Relaxed structures from a DFT study of Zn on Ga's site at the Ga core of the 90° Shockley partial in GaAs (F-43m)

They can include metastable forms and reference structures, such as a clean host or a free molecule. Learned potentials proposed many of the starting structures, and made any amorphous part.

The defect in the dipole's cell (As288Ga287Zn, net moment 1 μB), relaxed in r2SCAN:
576
Lattice="19.6274 -19.6999 0.0151 21.968 19.6999 -0.0305 0 0 16.0337" pbc="T T T"
As 20.434 -16.825 0.011
Ga 22.725 -15.995 0.013
As 15.681 -13.532 0.011
As 22.625 -13.539 0.008
Ga 18.003 -12.711 0.012
As 10.98 -10.253 0.022
As 17.971 -10.251 0.008
Ga 20.292 -9.436 0.006
As 20.326 -6.977 0.005
As 27.202 -6.99 -0.001
Ga 22.643 -6.153 0.002
Ga 29.506 -6.2 0.018
Ga 8.604 -6.111 0.016
Ga 15.705 -6.145 0.001
As 22.764 -3.693 -0.001
As 29.562 -3.741 0.011
As 8.522 -3.648 0.017
Ga 3.815 -2.865 0.016
Ga 18.189 -2.87 -0.001
As 18.52 -0.426 -0.002
Ga 1.113 0.417 0.022
As 35.445 2.827 0.003
As 21.134 2.872 -0.006
As 14.289 3.038 0.001
Ga 23.466 3.709 -0.008
Ga 37.758 3.711 -0.012
As 30.6 6.106 0.03
As 16.687 6.166 0.008
As 23.577 6.164 -0.003
Ga 12.154 6.984 0
Ga 18.98 6.977 -0.004
Ga 25.908 6.978 0.001
Ga 32.938 6.958 0
As 19.016 9.428 0.002
As 25.947 9.44 -0.002
Ga 14.427 10.204 0.028
Ga 21.312 10.259 -0.007
Ga 28.274 10.265 0.01
As 21.28 12.716 -0.01
As 28.253 12.732 -0.005
Ga 16.687 13.463 -0.01
Ga 23.583 13.542 -0.013
As 23.477 15.999 -0.021
Ga 18.85 16.799 -0.021
As 3.458 -0.415 0.082
Ga 7.969 0.434 0.073
Ga 30.584 3.621 0.084
As 14.404 12.645 0.067
Ga 31.872 -3.016 0.214
Ga 13.971 0.659 0.191
As 32.43 -0.625 0.724
Ga 11.508 0.668 1.478
As 34.724 -0.616 1.741
Ga 12.177 -6.066 1.948
As 12.236 -3.584 1.864
As 28.789 -0.473 1.947
Ga 24.322 0.428 1.93
As 10.952 2.977 1.912
Ga 8.711 7.007 1.947
As 16.983 -16.816 2.012
Ga 19.288 -15.986 2.016
As 19.172 -13.534 2.013
As 26.049 -13.503 1.99
Ga 14.472 -12.746 2.016
Ga 21.478 -12.716 2.011
As 14.467 -10.264 2.01
As 21.442 -10.261 2.007
As 28.309 -10.259 1.989
Ga 30.619 -9.508 2
Ga 9.815 -9.392 2.03
Ga 16.803 -9.436 2.014
Ga 23.744 -9.435 2.007
As 30.605 -7.079 2.007
As 16.842 -6.968 2.018
As 23.77 -6.982 2.004
As 9.827 -6.901 2.018
Ga 19.179 -6.155 2.01
Ga 26.075 -6.175 2
As 5.033 -3.666 2.027
As 19.305 -3.694 2.014
As 26.166 -3.717 1.996
Ga 35.106 -3.036 2.007
Ga 21.642 -2.859 1.999
Ga 28.47 -2.931 2.012
Ga 14.666 -2.826 1.976
As 21.965 -0.41 1.981
Ga 17.455 0.43 2.005
Ga 39.276 0.431 1.971
As 4.24 2.873 2.002
As 17.686 2.877 1.998
As 24.632 2.874 1.985
Ga 34.155 3.574 2.008
Ga 19.997 3.696 1.996
Ga 27.005 3.671 1.996
Ga 6.494 3.757 1.97
Zn 13.201 3.832 2.007
As 27.085 6.14 1.999
As 34.101 6.074 1.995
As 13.263 6.222 2.004
As 20.116 6.151 2
Ga 29.433 6.944 2.04
Ga 15.54 6.983 2.009
Ga 22.424 6.985 2
As 15.584 9.421 2.024
As 22.468 9.444 1.999
As 29.461 9.431 2.014
Ga 17.868 10.242 2.007
Ga 24.783 10.272 2
As 17.833 12.69 2.006
As 24.763 12.733 1.995
Ga 20.117 13.524 1.995
Ga 27.082 13.572 2.001
As 20.007 15.978 1.983
Ga 22.287 16.817 1.98
As 21.963 19.273 1.985
Ga 32.89 -6.304 2.114
Ga 7.355 -2.786 2.062
As 15.132 -0.401 2.064
Ga 4.665 0.428 2.064
As 31.707 2.773 2.137
As 32.854 -3.871 2.239
As 7.06 -0.331 2.2
Ga 31.033 0.398 2.453
As 11.79 -0.382 3.713
Ga 11.182 -2.772 3.925
As 38.078 -0.429 3.914
Ga 27.643 0.407 3.901
Ga 35.694 0.415 3.879
Ga 9.845 3.804 3.938
As 9.853 6.237 3.945
As 20.44 -16.825 4.018
Ga 22.732 -15.995 4.023
As 15.677 -13.544 4.015
As 22.621 -13.545 4.015
Ga 18.001 -12.72 4.015
Ga 24.912 -12.722 4.009
As 10.981 -10.263 4.027
As 17.973 -10.261 4.013
As 24.867 -10.276 4.008
Ga 27.164 -9.479 3.997
Ga 13.306 -9.392 4.007
Ga 20.293 -9.443 4.011
As 20.329 -6.985 4.009
As 27.159 -7.045 4.004
As 13.325 -6.904 3.987
Ga 29.468 -6.333 4.01
Ga 22.642 -6.155 4.005
Ga 15.681 -6.112 4.018
Ga 8.672 -6.006 4.03
As 29.46 -3.917 4
As 36.238 -3.767 4.031
As 22.76 -3.699 4
As 15.774 -3.643 4.026
As 8.695 -3.497 4.035
Ga 3.789 -2.876 4.019
Ga 25.074 -2.875 3.996
Ga 18.156 -2.849 4.011
As 3.455 -0.42 4.016
As 25.344 -0.421 3.969
Ga 1.134 0.421 3.994
Ga 20.848 0.424 4.007
As 28.146 2.83 4.023
As 14.27 2.882 3.957
As 21.142 2.873 3.996
As 35.416 2.858 3.996
As 7.562 3.002 4.004
Ga 16.554 3.672 4.015
Ga 23.476 3.702 3.99
Ga 37.755 3.699 3.978
As 16.67 6.132 4.004
As 23.589 6.164 3.997
Ga 32.939 6.944 4.008
Ga 12.15 7.025 3.981
Ga 18.965 6.955 4.004
Ga 25.919 6.987 4
As 19.008 9.41 4.005
As 12.125 9.453 4.014
As 25.966 9.457 4
Ga 14.436 10.193 4.034
Ga 21.303 10.248 4.004
Ga 28.298 10.3 4.01
As 21.272 12.705 3.999
As 28.305 12.784 4
Ga 16.688 13.481 4.018
Ga 23.573 13.532 3.996
As 23.459 15.987 3.986
Ga 18.852 16.818 3.98
As 18.486 -0.404 4.053
Ga 14.075 0.449 4.096
Ga 30.568 3.612 4.132
As 30.594 6.098 4.072
As 14.422 12.624 4.078
Ga 31.669 -3.043 4.242
Ga 8.076 0.618 4.296
As 31.153 -0.638 4.77
Ga 10.306 0.616 5.352
As 28.849 -0.62 5.76
As 34.779 -0.479 5.928
Ga 39.254 0.419 5.928
As 10.945 2.934 5.912
As 16.96 -16.826 6.016
Ga 19.273 -15.998 6.021
As 19.162 -13.543 6.022
As 26.044 -13.501 6.028
Ga 14.51 -12.704 6.019
Ga 21.471 -12.725 6.021
As 21.433 -10.269 6.018
As 28.308 -10.258 6.003
As 14.486 -10.237 6.007
Ga 30.609 -9.477 6.031
Ga 9.816 -9.396 6.031
Ga 16.818 -9.426 6.014
Ga 23.735 -9.445 6.01
As 16.855 -6.966 6.007
As 23.756 -6.994 6.012
As 30.601 -7.048 6.04
As 9.828 -6.905 6.03
Ga 19.189 -6.152 6.01
Ga 26.061 -6.203 6.009
Ga 12.175 -6.059 6.012
As 26.127 -3.756 6.009
As 5 -3.7 6.016
As 19.314 -3.696 6.002
As 12.23 -3.573 6.013
Ga 28.425 -3.025 5.984
Ga 21.65 -2.863 6.004
Ga 35.08 -2.944 6.018
Ga 7.304 -2.81 6.02
As 21.972 -0.415 6.004
Ga 24.295 0.44 5.989
As 4.226 2.876 6.019
As 17.701 2.865 6.013
As 24.614 2.884 6.003
Ga 13.249 3.708 5.97
Ga 20.013 3.687 6.005
Ga 26.971 3.7 5.998
Ga 34.235 3.69 6.038
Ga 6.488 3.759 6.028
As 20.118 6.146 6.006
As 13.251 6.162 5.983
As 27.073 6.16 6.012
As 34.154 6.153 6.011
Ga 8.712 7.002 5.96
Ga 15.548 6.953 6.01
Ga 22.428 6.975 6.002
Ga 29.417 6.973 6.048
As 15.572 9.398 6.035
As 22.467 9.434 6.005
As 29.455 9.449 6.022
Ga 17.864 10.218 6.009
Ga 24.781 10.256 6.004
As 17.839 12.665 6.009
As 24.751 12.716 5.999
Ga 20.116 13.528 6.001
Ga 27.066 13.546 5.998
As 20.007 15.987 5.989
Ga 22.29 16.825 5.989
As 21.981 19.285 5.965
Ga 32.899 -6.291 6.091
Ga 14.643 -2.79 6.06
As 6.753 -0.4 6.097
Ga 4.473 0.415 6.059
Ga 17.328 0.423 6.074
As 32.867 -3.856 6.172
As 14.944 -0.348 6.214
As 31.907 2.825 6.151
Ga 32.551 0.443 6.459
As 10.195 -0.39 7.647
Ga 10.814 -2.776 7.917
As 25.499 -0.419 7.932
Ga 27.893 0.421 7.894
Ga 35.934 0.391 7.883
Ga 9.872 3.774 7.927
As 20.428 -16.827 8.029
Ga 22.717 -15.996 8.031
As 15.681 -13.533 8.028
As 22.623 -13.539 8.026
Ga 18.004 -12.712 8.028
Ga 24.906 -12.679 8.018
As 10.98 -10.253 8.038
As 17.971 -10.252 8.023
As 24.878 -10.235 8.017
Ga 13.315 -9.419 8.016
Ga 20.291 -9.435 8.021
Ga 27.183 -9.436 8.005
As 20.325 -6.976 8.019
As 27.201 -6.988 8.016
As 13.357 -6.947 7.993
Ga 22.642 -6.152 8.017
Ga 29.504 -6.197 8.036
Ga 8.595 -6.118 8.035
Ga 15.707 -6.147 8.018
As 36.229 -3.795 8.004
As 8.504 -3.661 8.036
As 15.836 -3.693 8.012
As 22.763 -3.691 8.013
As 29.561 -3.739 8.029
Ga 3.81 -2.866 8.033
Ga 18.194 -2.871 8.015
Ga 25.082 -2.862 8.007
As 18.541 -0.428 8.012
As 38.231 -0.436 7.967
Ga 1.108 0.415 8.04
Ga 20.857 0.423 7.997
As 35.445 2.826 8.02
As 7.628 2.881 8.002
As 21.145 2.871 8.011
As 28.182 2.859 7.98
As 14.361 3.003 8.014
Ga 23.473 3.709 8.009
Ga 37.758 3.71 8.005
Ga 16.643 3.751 8.014
As 30.599 6.106 8.046
As 9.841 6.208 7.962
As 16.707 6.186 8.018
As 23.579 6.163 8.012
Ga 12.141 6.978 7.985
Ga 19 6.989 8.012
Ga 25.908 6.977 8.018
Ga 32.937 6.958 8.016
As 12.132 9.411 8.002
As 19.021 9.436 8.017
As 25.945 9.438 8.015
Ga 14.428 10.202 8.039
Ga 21.317 10.263 8.009
Ga 28.271 10.261 8.027
As 21.28 12.719 8.007
As 28.246 12.725 8.011
Ga 16.687 13.462 8.006
Ga 23.582 13.543 8.004
As 23.474 15.998 7.996
Ga 18.851 16.798 7.996
As 3.45 -0.416 8.099
Ga 7.907 0.402 8.08
Ga 30.584 3.621 8.1
As 14.404 12.643 8.084
Ga 31.872 -3.015 8.231
Ga 13.895 0.623 8.286
As 32.43 -0.625 8.741
Ga 11.649 0.616 9.314
As 34.725 -0.616 9.758
As 12.244 -3.57 9.87
Ga 24.328 0.428 9.946
As 10.969 2.934 9.912
As 16.981 -16.817 10.03
Ga 19.286 -15.986 10.034
As 19.171 -13.534 10.03
As 26.046 -13.506 10.006
Ga 14.472 -12.746 10.033
Ga 21.477 -12.715 10.028
As 14.468 -10.265 10.026
As 21.44 -10.26 10.024
As 28.305 -10.255 10.005
Ga 30.616 -9.509 10.016
Ga 9.817 -9.39 10.046
Ga 16.804 -9.439 10.031
Ga 23.742 -9.432 10.024
As 30.605 -7.08 10.023
As 16.845 -6.972 10.034
As 23.768 -6.98 10.021
As 9.83 -6.898 10.033
Ga 19.181 -6.156 10.027
Ga 26.073 -6.173 10.017
Ga 12.18 -6.052 9.96
As 5.026 -3.671 10.044
As 19.31 -3.696 10.03
As 26.164 -3.715 10.013
Ga 35.106 -3.036 10.024
Ga 21.645 -2.859 10.016
Ga 28.467 -2.928 10.028
Ga 14.688 -2.812 9.992
As 28.786 -0.471 9.963
As 21.976 -0.411 9.996
Ga 17.506 0.413 10.039
Ga 39.278 0.431 9.992
As 4.236 2.871 10.017
As 17.72 2.869 10.017
As 24.638 2.874 10.002
Ga 34.154 3.574 10.025
Ga 20.021 3.699 10.017
Ga 27.008 3.672 10.013
Ga 6.49 3.753 9.977
Ga 13.211 3.823 9.981
As 27.086 6.141 10.016
As 34.1 6.074 10.012
As 13.267 6.241 10.017
As 20.126 6.154 10.017
Ga 8.703 7.013 9.96
Ga 15.573 6.982 10.024
Ga 22.432 6.987 10.018
As 15.579 9.419 10.041
As 22.47 9.445 10.017
As 29.462 9.432 10.031
Ga 17.868 10.238 10.023
Ga 24.784 10.271 10.017
As 17.832 12.687 10.023
As 24.761 12.732 10.012
Ga 20.116 13.523 10.013
Ga 27.079 13.569 10.018
As 20.007 15.977 10.001
Ga 22.287 16.816 9.999
As 21.967 19.273 10.009
Ga 32.89 -6.304 10.131
Ga 7.346 -2.794 10.081
As 15.219 -0.404 10.068
Ga 4.65 0.424 10.086
Ga 29.434 6.945 10.057
As 7.033 -0.341 10.224
As 31.706 2.774 10.154
As 32.854 -3.872 10.255
Ga 31.032 0.399 10.468
As 11.766 -0.363 11.64
Ga 11.194 -2.75 11.928
As 38.078 -0.43 11.932
Ga 27.643 0.408 11.92
Ga 35.694 0.415 11.896
Ga 9.853 3.811 11.936
As 20.44 -16.825 12.036
Ga 22.731 -15.996 12.038
As 15.677 -13.544 12.032
As 22.62 -13.545 12.032
Ga 18.001 -12.72 12.032
Ga 24.912 -12.721 12.025
As 10.982 -10.262 12.043
As 17.973 -10.262 12.031
As 24.866 -10.275 12.024
Ga 27.161 -9.478 12.015
Ga 13.306 -9.391 12.021
Ga 20.292 -9.443 12.029
As 20.329 -6.985 12.027
As 27.158 -7.043 12.021
As 13.327 -6.903 11.998
Ga 29.466 -6.331 12.026
Ga 22.642 -6.154 12.024
Ga 15.685 -6.118 12.034
Ga 8.675 -6.003 12.043
As 29.458 -3.915 12.015
As 36.237 -3.769 12.048
As 15.785 -3.653 12.038
As 22.76 -3.698 12.019
As 8.704 -3.496 12.046
Ga 3.791 -2.876 12.038
Ga 18.166 -2.854 12.03
Ga 25.074 -2.874 12.014
As 25.344 -0.42 11.99
Ga 1.14 0.421 12.021
Ga 14.061 0.404 12.042
Ga 20.877 0.422 12.034
As 28.147 2.831 12.041
As 14.285 2.872 11.961
As 21.157 2.872 12.017
As 35.415 2.858 12.013
As 7.572 2.997 12.006
Ga 16.58 3.684 12.011
Ga 23.486 3.704 12.01
Ga 37.754 3.699 11.996
As 16.677 6.138 12.027
As 9.845 6.24 11.957
As 23.593 6.166 12.016
Ga 32.939 6.945 12.025
Ga 12.138 7.018 12.022
Ga 18.976 6.959 12.02
Ga 25.923 6.989 12.018
As 12.127 9.446 12.025
As 19.009 9.412 12.023
As 25.968 9.459 12.017
Ga 21.305 10.25 12.021
Ga 28.299 10.302 12.026
As 21.272 12.706 12.017
As 28.308 12.786 12.016
Ga 16.687 13.479 12.035
Ga 23.574 13.533 12.014
As 23.46 15.988 12.005
Ga 18.852 16.817 11.997
As 3.465 -0.42 12.051
As 18.531 -0.413 12.078
Ga 30.568 3.613 12.149
As 30.595 6.099 12.09
Ga 14.437 10.191 12.055
As 14.422 12.622 12.095
Ga 31.669 -3.043 12.258
Ga 8.075 0.61 12.304
As 31.152 -0.638 12.786
Ga 10.329 0.635 13.313
As 28.849 -0.62 13.778
As 34.777 -0.48 13.944
Ga 39.253 0.42 13.946
As 10.937 2.944 13.918
As 16.961 -16.825 14.034
Ga 19.274 -15.997 14.039
As 19.162 -13.542 14.04
As 26.047 -13.501 14.043
Ga 14.509 -12.703 14.036
Ga 21.471 -12.725 14.038
As 21.433 -10.269 14.035
As 28.309 -10.258 14.018
As 14.486 -10.236 14.023
Ga 30.61 -9.478 14.046
Ga 9.817 -9.395 14.047
Ga 16.818 -9.426 14.033
Ga 23.735 -9.445 14.028
As 16.856 -6.967 14.027
As 23.756 -6.995 14.029
As 9.83 -6.903 14.044
Ga 19.189 -6.154 14.03
Ga 26.061 -6.204 14.027
Ga 12.178 -6.061 14.022
As 26.127 -3.756 14.027
As 5.008 -3.696 14.034
As 19.316 -3.699 14.025
As 12.235 -3.575 14.017
Ga 28.425 -3.025 14.002
Ga 21.652 -2.864 14.025
Ga 35.079 -2.944 14.034
Ga 7.319 -2.815 14.032
As 21.982 -0.417 14.034
Ga 24.301 0.44 14.014
As 4.233 2.878 14.032
As 17.696 2.864 14.019
As 24.617 2.884 14.025
Ga 13.236 3.713 13.971
Ga 20.012 3.688 14.016
Ga 26.973 3.701 14.018
Ga 6.494 3.76 14.031
As 20.117 6.147 14.025
As 13.249 6.165 14.01
As 27.074 6.162 14.03
As 34.154 6.153 14.028
Ga 8.715 7.002 13.986
Ga 15.547 6.953 14.035
Ga 22.428 6.976 14.02
As 22.467 9.435 14.022
As 29.456 9.451 14.039
Ga 17.864 10.217 14.028
Ga 24.782 10.258 14.021
As 17.839 12.665 14.027
As 24.754 12.718 14.016
Ga 20.116 13.527 14.019
Ga 27.07 13.549 14.014
As 20.008 15.986 14.006
Ga 22.29 16.825 14.008
As 21.98 19.285 13.985
As 30.602 -7.048 14.052
Ga 32.898 -6.291 14.108
Ga 14.646 -2.806 14.063
As 6.797 -0.4 14.136
Ga 4.501 0.42 14.089
Ga 17.345 0.424 14.07
Ga 34.234 3.691 14.055
Ga 29.418 6.974 14.066
As 15.571 9.397 14.056
As 32.867 -3.856 14.188
As 14.949 -0.358 14.175
As 31.907 2.825 14.168
Ga 32.55 0.443 14.475
As 10.317 -0.373 15.656
Ga 10.847 -2.785 15.937
Ga 27.896 0.419 15.914
Ga 35.931 0.391 15.899
Ga 24.909 -12.681 16.036
As 24.881 -10.236 16.033
Ga 13.315 -9.419 16.032
Ga 27.186 -9.439 16.023
As 13.355 -6.947 16.008
As 36.229 -3.794 16.021
As 15.829 -3.688 16.03
Ga 25.083 -2.863 16.026
As 25.503 -0.42 15.954
As 38.228 -0.436 15.983
Ga 20.845 0.424 16.017
As 7.623 2.894 16.014
As 28.183 2.859 15.999
Ga 16.597 3.719 16.013
Ga 9.87 3.774 15.951
As 9.851 6.209 15.98
As 12.13 9.416 16.015
